Relaxed point defects in Pb2CoTeO6 (R-3)

Each is one defect in a periodic cell, named by the atoms that it adds and removes. Nearby atoms may have rearranged, and its site needn't be the most stable one. Unless it was free, the lattice is the bulk crystal's, which may come from another functional.

One O vacancy (Co8O47Pb16Te8), relaxed in r2SCAN+U:
79
Lattice="-5.7037 -3.2973 -9.1675 -0.0042 -6.5879 9.1677 -5.7127 -3.2928 18.3389" pbc="T T T"
Pb -5.717 -3.36 -5.623
O -5.461 -4.791 -3.469
O -4.13 -3.768 -1.305
O -6.832 -4.204 -1.088
Pb -5.702 -6.597 -0.952
Co -8.524 -4.94 0.023
Co -2.847 -4.925 0.008
O -5.704 -8.124 0.992
O -4.55 -5.548 0.952
O -2.54 -3.147 1.096
O -7.144 -5.96 1.226
Pb -5.731 -3.408 1.201
Te -2.833 -1.652 2.301
Te -5.642 -6.595 2.352
O -7.146 -7.561 3.327
O -6.024 -4.83 3.313
O -1.296 -2.241 3.338
Pb -8.468 -4.977 3.445
O -3.982 -2.692 3.428
Pb -2.763 -4.928 3.566
Co -8.563 -8.238 4.615
O -4.566 -8.824 5.606
O -2.867 -6.464 5.575
O -1.708 -4.056 5.583
Pb -2.862 -1.672 5.714
O -7.216 -9.334 5.803
O -8.279 -6.525 5.815
O -4.367 -4.267 5.81
Pb -5.689 -6.572 5.915
Te -2.894 -4.959 6.841
Te -5.685 -9.845 6.861
O -1.448 -5.72 7.826
O -5.924 -8.193 7.861
O -9.838 -5.995 7.924
O -4.194 -5.92 7.901
Pb -8.553 -8.254 8.012
O -2.954 -3.417 7.989
O -7.148 -5.449 8.051
Pb -5.648 -3.327 8.146
Pb -2.796 -8.183 8.188
Co -11.388 -6.616 9.199
Co -5.68 -6.614 9.234
O -7.375 -7.186 10.345
O -1.651 -7.206 10.342
Pb -8.419 -4.982 10.279
O -8.279 -9.804 10.433
O -10.054 -7.722 10.372
O -4.318 -7.67 10.386
O -5.556 -4.888 10.364
Pb -2.65 -4.863 10.393
Te -8.563 -8.209 11.498
Te -5.748 -3.319 11.461
O -8.88 -6.594 12.542
O -7.148 -4.25 12.456
O -9.762 -9.215 12.62
O -7.061 -8.669 12.615
O -3.087 -6.738 12.655
Pb -5.665 -6.583 12.657
O -4.408 -3.921 12.689
Co -11.386 -9.896 13.795
Co -5.712 -9.858 13.764
Co -8.49 -5.021 13.888
O -5.343 -8.067 14.838
O -10.087 -11.073 14.872
O -7.401 -10.527 14.905
O -7.1 -6.033 14.927
Pb -5.662 -3.275 14.931
Pb -8.544 -8.266 14.976
O -4.418 -5.52 15.086
Te -8.603 -11.531 16.031
Te -5.671 -6.616 16.078
O -8.914 -9.944 17.074
O -6.925 -7.703 17.055
O -4.197 -7.228 17.172
O -5.977 -5.144 17.284
O -7.139 -9.349 19.384
O -4.444 -8.984 19.547
Pb -5.67 -6.583 19.537
O -6.053 -8.31 21.682
